Relaxed structures from a DFT study of Be on Ga's site at the As core of the 90° Shockley partial in GaAs (F-43m)

They can include metastable forms and reference structures, such as a clean host or a free molecule. Learned potentials proposed many of the starting structures, and made any amorphous part.

The defect in the dipole's cell (As288BeGa287, net moment 1 μB), relaxed in r2SCAN:
576
Lattice="19.6274 -19.6999 0.0151 21.968 19.6999 -0.0305 0 0 16.0337" pbc="T T T"
As 20.428 -16.823 0.01
Ga 22.718 -15.991 0.01
As 15.673 -13.535 0.013
As 22.62 -13.535 0.007
Ga 17.993 -12.711 0.012
As 10.979 -10.259 0.023
As 17.967 -10.25 0.009
Ga 20.286 -9.432 0.006
As 20.325 -6.973 0.006
As 27.204 -6.984 0
Ga 29.507 -6.185 0.02
Ga 8.598 -6.123 0.017
Ga 15.702 -6.143 0.001
Ga 22.644 -6.148 0.003
As 36.221 -3.791 -0.007
As 8.506 -3.661 0.017
As 15.83 -3.685 -0.003
As 22.769 -3.689 0.001
As 29.567 -3.734 0.017
Ga 3.809 -2.869 0.013
Ga 18.192 -2.869 0.001
Ga 25.092 -2.857 -0.002
As 18.532 -0.424 0
Ga 1.103 0.419 0.016
As 35.427 2.824 0.02
As 21.145 2.872 -0.005
As 14.355 3.002 -0.007
Ga 23.479 3.707 -0.006
Ga 37.737 3.706 -0.007
Ga 16.643 3.753 -0.003
As 30.604 6.084 0.037
As 16.71 6.187 0.005
As 23.585 6.163 -0.003
Ga 32.933 6.947 0.008
Ga 19.006 6.993 -0.003
Ga 25.918 6.973 0.002
As 12.132 9.414 -0.012
As 19.023 9.439 0.002
As 25.949 9.436 -0.002
Ga 14.429 10.212 0.026
Ga 21.321 10.265 -0.006
Ga 28.276 10.255 0.011
As 21.28 12.721 -0.01
As 28.248 12.723 -0.006
Ga 16.683 13.47 -0.008
Ga 23.583 13.542 -0.013
As 23.472 15.999 -0.022
Ga 18.841 16.8 -0.018
As 3.452 -0.416 0.07
Ga 7.9 0.414 0.064
Ga 30.611 3.587 0.133
As 14.4 12.649 0.07
Ga 31.867 -2.953 0.228
Ga 13.896 0.619 0.257
As 32.334 -0.569 0.824
Ga 11.634 0.614 1.317
As 34.682 -0.611 1.744
Ga 12.177 -6.058 1.946
As 12.239 -3.571 1.857
Ga 24.337 0.424 1.93
As 10.968 2.934 1.899
Ga 8.701 7.017 1.947
As 16.976 -16.817 2.012
Ga 19.278 -15.983 2.015
As 19.167 -13.531 2.012
As 26.043 -13.502 1.989
Ga 14.454 -12.759 2.017
Ga 21.471 -12.71 2.009
As 14.462 -10.27 2.01
As 21.44 -10.255 2.007
As 28.306 -10.254 1.99
Ga 30.615 -9.5 2.001
Ga 9.817 -9.397 2.03
Ga 16.795 -9.438 2.015
Ga 23.743 -9.424 2.007
As 30.605 -7.076 2.007
As 16.84 -6.967 2.019
As 23.778 -6.972 2.005
As 9.829 -6.902 2.017
Ga 19.177 -6.153 2.012
Ga 26.084 -6.155 2
As 5.023 -3.672 2.026
As 19.308 -3.692 2.016
As 26.192 -3.699 1.996
Ga 35.086 -3.025 2.007
Ga 21.648 -2.857 2.001
Ga 28.494 -2.866 2.011
Ga 14.68 -2.816 1.981
As 21.976 -0.409 1.982
As 28.954 -0.44 1.954
Ga 17.496 0.421 2.026
Ga 39.266 0.43 1.972
As 4.234 2.875 2
As 17.717 2.875 2.003
As 24.642 2.873 1.985
Ga 34.067 3.531 2.014
Ga 20.025 3.701 2.002
Ga 27.022 3.663 1.995
Ga 6.487 3.76 1.962
Ga 13.213 3.824 1.973
As 34.091 6.048 1.996
As 27.092 6.136 1.999
As 13.269 6.241 2.003
As 20.13 6.156 2.002
Ga 29.444 6.934 2.041
Ga 15.575 6.989 2.01
Ga 22.44 6.987 2.001
As 15.579 9.423 2.026
As 22.473 9.446 2.001
As 29.464 9.426 2.014
Ga 17.871 10.243 2.008
Ga 24.789 10.269 2.001
As 17.83 12.69 2.007
As 24.761 12.731 1.995
Ga 20.114 13.525 1.996
Ga 27.079 13.564 2.001
As 20.002 15.979 1.985
Ga 22.282 16.816 1.98
As 21.96 19.273 1.983
Ga 32.886 -6.285 2.115
Ga 7.343 -2.801 2.062
As 15.197 -0.401 2.063
Ga 4.639 0.428 2.062
As 31.686 2.61 2.136
As 32.839 -3.862 2.24
As 7.027 -0.345 2.201
Be 31.043 0.372 2.422
As 11.758 -0.364 3.652
Ga 11.181 -2.76 3.916
As 38.07 -0.428 3.916
Ga 27.692 0.392 3.856
Ga 35.673 0.407 3.863
Ga 9.857 3.809 3.929
As 9.845 6.237 3.945
As 20.435 -16.822 4.018
Ga 22.724 -15.988 4.019
As 15.67 -13.546 4.015
As 22.615 -13.539 4.014
Ga 17.991 -12.719 4.014
Ga 24.906 -12.715 4.008
As 10.981 -10.269 4.026
As 17.969 -10.26 4.013
As 24.866 -10.27 4.008
Ga 27.161 -9.468 3.998
Ga 13.301 -9.394 4.005
Ga 20.288 -9.439 4.011
As 20.33 -6.981 4.01
As 27.163 -7.036 4.004
As 13.324 -6.902 3.984
Ga 29.472 -6.314 4.008
Ga 15.68 -6.113 4.02
Ga 22.644 -6.149 4.005
Ga 8.672 -6.012 4.027
As 29.472 -3.904 3.989
As 36.229 -3.764 4.027
As 22.768 -3.695 4.001
As 15.779 -3.644 4.03
As 8.696 -3.5 4.03
Ga 3.784 -2.881 4.019
Ga 25.086 -2.868 3.991
Ga 18.163 -2.85 4.016
As 3.445 -0.424 4.018
As 25.375 -0.419 3.96
Ga 1.122 0.424 3.995
Ga 20.876 0.423 4.017
As 28.157 2.823 4.019
As 14.289 2.878 3.96
As 21.157 2.873 4.002
As 35.399 2.852 3.985
As 7.573 2.997 3.989
Ga 16.586 3.691 4.003
Ga 23.494 3.701 3.992
Ga 37.734 3.694 3.975
As 16.682 6.144 4.013
As 23.599 6.164 3.999
Ga 32.935 6.933 4.002
Ga 12.137 7.023 4.004
Ga 18.984 6.965 4.006
Ga 25.932 6.983 3.999
As 12.128 9.448 4.009
As 19.011 9.416 4.007
As 25.971 9.455 4
Ga 14.437 10.203 4.038
Ga 21.31 10.252 4.005
Ga 28.303 10.294 4.009
As 21.271 12.707 4
As 28.306 12.781 3.999
Ga 16.684 13.488 4.017
Ga 23.572 13.531 3.996
As 23.454 15.987 3.987
Ga 18.843 16.821 3.98
As 18.519 -0.406 4.069
Ga 14.059 0.41 4.053
Ga 30.594 3.57 4.089
As 30.601 6.071 4.064
As 14.418 12.629 4.077
Ga 31.666 -2.978 4.238
Ga 8.058 0.61 4.275
As 31.158 -0.566 4.628
Ga 10.314 0.607 5.339
As 28.889 -0.611 5.732
As 34.778 -0.48 5.926
Ga 39.242 0.42 5.927
As 10.941 2.928 5.91
As 16.951 -16.824 6.014
Ga 19.262 -15.995 6.019
As 19.157 -13.539 6.021
As 26.042 -13.5 6.025
Ga 14.5 -12.708 6.018
Ga 21.464 -12.719 6.02
As 21.431 -10.264 6.018
As 28.308 -10.254 6.002
As 14.483 -10.237 6.006
Ga 30.61 -9.474 6.03
Ga 9.818 -9.402 6.028
Ga 16.813 -9.425 6.015
Ga 23.733 -9.438 6.01
As 16.855 -6.964 6.01
As 23.76 -6.988 6.012
As 30.603 -7.047 6.036
As 9.828 -6.907 6.028
Ga 19.189 -6.151 6.012
Ga 26.066 -6.192 6.008
Ga 12.174 -6.059 6.008
As 5 -3.701 6.015
As 19.32 -3.694 6.008
As 26.141 -3.746 6.005
As 12.228 -3.568 6.005
Ga 28.445 -3.009 5.973
Ga 21.659 -2.862 6.006
Ga 35.072 -2.941 6.016
Ga 7.309 -2.822 6.014
As 21.996 -0.415 6.011
Ga 4.473 0.425 6.048
Ga 24.326 0.436 5.984
As 4.231 2.883 6.011
As 17.698 2.868 6.011
As 24.626 2.882 6.005
Ga 13.233 3.723 5.972
Ga 20.019 3.69 6.003
Ga 26.988 3.691 5.99
Ga 34.225 3.674 6.033
Ga 6.495 3.762 6.018
As 20.125 6.149 6.009
As 34.15 6.143 6.008
As 13.257 6.169 5.993
As 27.081 6.155 6.011
Ga 8.706 7.009 5.965
Ga 15.556 6.965 6.018
Ga 22.439 6.976 6.003
Ga 29.43 6.955 6.038
As 15.573 9.406 6.039
As 22.47 9.435 6.006
As 29.459 9.439 6.019
Ga 17.868 10.225 6.011
Ga 24.787 10.255 6.004
As 17.836 12.67 6.009
As 24.752 12.716 5.999
Ga 20.114 13.531 6.002
Ga 27.068 13.542 5.997
As 20.001 15.988 5.989
Ga 22.283 16.825 5.99
As 21.972 19.285 5.965
Ga 32.896 -6.272 6.089
Ga 14.641 -2.787 6.056
As 6.763 -0.406 6.097
Ga 17.333 0.424 6.069
As 31.903 2.808 6.142
As 32.856 -3.842 6.161
As 14.935 -0.336 6.196
Ga 32.52 0.405 6.401
As 10.192 -0.392 7.657
Ga 10.821 -2.786 7.916
As 25.521 -0.419 7.932
Ga 27.928 0.41 7.871
Ga 35.923 0.391 7.881
Ga 9.87 3.778 7.929
As 20.427 -16.823 8.026
Ga 22.717 -15.991 8.027
As 15.676 -13.532 8.027
As 22.62 -13.536 8.024
Ga 17.996 -12.709 8.028
Ga 24.902 -12.675 8.017
As 10.981 -10.257 8.038
As 17.968 -10.248 8.025
As 24.878 -10.233 8.016
Ga 13.312 -9.42 8.015
Ga 20.288 -9.431 8.022
Ga 27.182 -9.432 8.006
As 20.326 -6.972 8.022
As 27.202 -6.986 8.015
As 13.354 -6.944 7.992
Ga 29.506 -6.193 8.034
Ga 8.598 -6.123 8.033
Ga 15.703 -6.142 8.017
Ga 22.645 -6.148 8.017
As 36.223 -3.793 8.004
As 8.505 -3.662 8.034
As 15.831 -3.684 8.013
As 22.77 -3.689 8.015
As 29.562 -3.739 8.025
Ga 3.809 -2.869 8.03
Ga 18.193 -2.869 8.017
Ga 25.093 -2.859 8.004
As 18.535 -0.423 8.016
As 38.223 -0.436 7.967
Ga 1.103 0.419 8.034
Ga 20.863 0.424 7.996
As 35.442 2.826 8.02
As 7.625 2.887 8
As 21.146 2.872 8.011
As 28.192 2.853 7.977
As 14.356 3.002 8.01
Ga 23.481 3.706 8.007
Ga 37.749 3.709 8.005
Ga 16.643 3.754 8.015
As 30.604 6.098 8.045
As 9.839 6.209 7.964
As 16.71 6.188 8.023
As 23.586 6.162 8.013
Ga 12.138 6.986 7.994
Ga 19.006 6.993 8.014
Ga 25.919 6.972 8.016
Ga 32.939 6.951 8.014
As 12.132 9.415 8.004
As 19.023 9.439 8.019
As 25.95 9.435 8.014
Ga 14.428 10.214 8.042
Ga 21.321 10.265 8.011
Ga 28.277 10.252 8.024
As 21.279 12.721 8.007
As 28.249 12.721 8.01
Ga 16.685 13.467 8.008
Ga 23.583 13.542 8.005
As 23.471 15.999 7.995
Ga 18.844 16.799 7.997
As 3.452 -0.416 8.087
Ga 7.899 0.414 8.081
Ga 30.596 3.61 8.092
As 14.399 12.651 8.082
Ga 31.873 -3.012 8.23
Ga 13.896 0.619 8.275
As 32.421 -0.623 8.721
Ga 11.635 0.614 9.333
As 34.712 -0.616 9.755
As 12.239 -3.571 9.874
Ga 24.339 0.426 9.942
As 10.968 2.934 9.915
As 16.978 -16.816 10.029
Ga 19.281 -15.984 10.033
As 19.166 -13.532 10.029
As 26.042 -13.502 10.006
Ga 14.467 -12.748 10.034
Ga 21.471 -12.711 10.026
As 14.465 -10.263 10.027
As 21.438 -10.257 10.024
As 28.305 -10.255 10.006
Ga 30.615 -9.502 10.018
Ga 9.818 -9.397 10.046
Ga 16.799 -9.434 10.031
Ga 23.74 -9.429 10.023
As 30.605 -7.077 10.024
As 16.841 -6.965 10.036
As 23.77 -6.978 10.021
As 9.829 -6.902 10.033
Ga 19.179 -6.152 10.028
Ga 26.076 -6.17 10.017
Ga 12.177 -6.058 9.962
As 5.023 -3.674 10.042
As 19.309 -3.691 10.032
As 26.169 -3.714 10.013
Ga 35.099 -3.033 10.024
Ga 21.649 -2.857 10.016
Ga 28.476 -2.929 10.028
Ga 14.681 -2.816 9.997
As 28.793 -0.473 9.96
As 21.978 -0.409 9.997
Ga 17.499 0.42 10.043
Ga 39.265 0.431 9.991
As 4.234 2.875 10.016
As 17.718 2.874 10.02
As 24.643 2.873 10.001
Ga 34.15 3.567 10.027
Ga 20.026 3.701 10.018
Ga 27.02 3.663 10.011
Ga 6.486 3.76 9.978
Ga 13.212 3.824 9.989
As 27.092 6.135 10.016
As 34.099 6.07 10.013
As 13.269 6.241 10.02
As 20.13 6.156 10.019
Ga 8.701 7.016 9.964
Ga 15.575 6.99 10.027
Ga 22.441 6.986 10.018
As 15.578 9.425 10.043
As 22.473 9.445 10.017
As 29.464 9.426 10.031
Ga 17.87 10.243 10.025
Ga 24.789 10.268 10.018
As 17.829 12.69 10.024
As 24.761 12.73 10.012
Ga 20.114 13.525 10.013
Ga 27.08 13.562 10.017
As 20.002 15.979 10.002
Ga 22.281 16.816 9.998
As 21.959 19.273 10.001
Ga 32.89 -6.296 10.133
Ga 7.343 -2.801 10.079
As 15.199 -0.401 10.079
Ga 4.638 0.428 10.079
Ga 29.441 6.935 10.057
As 7.026 -0.345 10.218
As 31.707 2.768 10.155
As 32.849 -3.868 10.259
Ga 31.04 0.388 10.472
As 11.758 -0.364 11.668
Ga 11.181 -2.76 11.932
As 38.064 -0.43 11.934
Ga 27.653 0.402 11.921
Ga 35.67 0.41 11.905
Ga 9.856 3.809 11.946
As 20.434 -16.822 12.036
Ga 22.724 -15.989 12.037
As 15.672 -13.545 12.034
As 22.615 -13.54 12.031
Ga 17.993 -12.719 12.032
Ga 24.905 -12.717 12.025
As 10.981 -10.267 12.044
As 17.969 -10.259 12.031
As 24.864 -10.272 12.025
Ga 27.159 -9.473 12.015
Ga 13.303 -9.393 12.024
Ga 20.288 -9.439 12.028
As 20.328 -6.982 12.027
As 27.159 -7.041 12.022
As 13.324 -6.901 12.001
Ga 29.469 -6.328 12.029
Ga 22.642 -6.152 12.024
Ga 15.681 -6.112 12.037
Ga 8.673 -6.013 12.044
As 29.46 -3.915 12.019
As 36.23 -3.765 12.05
As 22.763 -3.696 12.019
As 15.78 -3.644 12.047
As 8.696 -3.501 12.047
Ga 3.784 -2.881 12.035
Ga 25.08 -2.874 12.015
Ga 18.164 -2.85 12.033
As 3.445 -0.424 12.035
As 25.35 -0.421 11.988
Ga 1.121 0.424 12.014
Ga 20.879 0.422 12.035
As 28.153 2.826 12.042
As 14.289 2.878 11.977
As 21.158 2.873 12.018
As 35.409 2.855 12.017
As 7.572 2.997 12.005
Ga 16.586 3.691 12.019
Ga 23.494 3.701 12.012
Ga 37.746 3.695 11.997
As 16.682 6.144 12.029
As 9.845 6.237 11.961
As 23.599 6.163 12.017
Ga 32.94 6.937 12.028
Ga 12.136 7.023 12.021
Ga 18.984 6.965 12.022
Ga 25.933 6.982 12.019
As 12.127 9.448 12.027
As 19.011 9.416 12.024
As 25.971 9.454 12.017
Ga 21.31 10.251 12.021
Ga 28.304 10.292 12.028
As 21.271 12.707 12.017
As 28.306 12.779 12.016
Ga 16.684 13.486 12.036
Ga 23.572 13.531 12.013
As 23.454 15.987 12.004
Ga 18.844 16.82 11.999
As 18.522 -0.406 12.086
Ga 14.06 0.41 12.069
As 30.597 6.089 12.091
Ga 14.437 10.202 12.057
As 14.417 12.63 12.1
Ga 30.579 3.599 12.161
Ga 31.669 -3.036 12.268
Ga 8.058 0.61 12.292
As 31.155 -0.634 12.8
Ga 10.314 0.607 13.355
As 28.852 -0.618 13.785
Ga 39.235 0.419 13.95
As 10.942 2.928 13.927
As 16.951 -16.825 14.038
Ga 19.262 -15.996 14.039
As 19.156 -13.54 14.04
As 26.042 -13.5 14.042
Ga 14.499 -12.709 14.038
Ga 21.463 -12.721 14.037
As 21.429 -10.265 14.035
As 28.308 -10.255 14.02
As 14.482 -10.238 14.025
Ga 30.61 -9.476 14.048
Ga 9.817 -9.402 14.049
Ga 16.813 -9.426 14.033
Ga 23.731 -9.44 14.028
As 16.854 -6.964 14.028
As 23.756 -6.991 14.03
As 9.828 -6.907 14.046
Ga 19.188 -6.151 14.03
Ga 26.062 -6.197 14.029
Ga 12.174 -6.059 14.025
As 26.13 -3.753 14.029
As 5 -3.701 14.031
As 19.318 -3.695 14.026
As 12.228 -3.568 14.022
Ga 28.432 -3.022 14.008
Ga 21.657 -2.862 14.027
Ga 35.071 -2.941 14.039
Ga 7.309 -2.822 14.031
As 34.757 -0.483 13.956
As 21.991 -0.416 14.034
Ga 24.319 0.436 14.02
As 4.231 2.883 14.028
As 17.698 2.868 14.027
As 24.625 2.882 14.025
Ga 13.233 3.723 13.988
Ga 20.019 3.69 14.02
Ga 26.987 3.689 14.027
Ga 6.495 3.762 14.035
As 20.125 6.149 14.025
As 34.148 6.143 14.032
As 13.257 6.168 14.009
As 27.081 6.153 14.031
Ga 8.706 7.009 13.983
Ga 15.556 6.965 14.035
Ga 22.439 6.976 14.021
As 22.47 9.435 14.023
As 29.458 9.44 14.041
Ga 17.868 10.225 14.029
Ga 24.787 10.255 14.021
As 17.836 12.67 14.028
As 24.752 12.716 14.016
Ga 20.114 13.53 14.019
Ga 27.069 13.542 14.014
As 20.001 15.988 14.007
Ga 22.283 16.825 14.007
As 21.968 19.285 13.982
As 30.602 -7.048 14.058
Ga 32.895 -6.274 14.115
Ga 14.641 -2.787 14.073
As 6.764 -0.407 14.114
Ga 4.474 0.426 14.065
Ga 17.333 0.424 14.085
Ga 34.222 3.675 14.063
Ga 29.428 6.957 14.074
As 15.573 9.405 14.056
As 32.857 -3.842 14.206
As 14.935 -0.336 14.212
As 31.901 2.807 14.183
Ga 32.526 0.414 14.547
As 10.193 -0.392 15.673
Ga 10.822 -2.786 15.933
Ga 35.907 0.389 15.911
Ga 9.871 3.778 15.946
Ga 24.902 -12.674 16.034
As 24.878 -10.232 16.034
Ga 13.31 -9.422 16.034
Ga 27.182 -9.43 16.024
As 13.354 -6.945 16.009
As 25.525 -0.42 15.959
As 38.212 -0.437 15.987
Ga 20.858 0.424 16.017
Ga 27.936 0.399 15.966
As 28.195 2.847 16.002
As 7.625 2.887 16.017
As 9.839 6.209 15.981
Ga 12.138 6.985 16.011
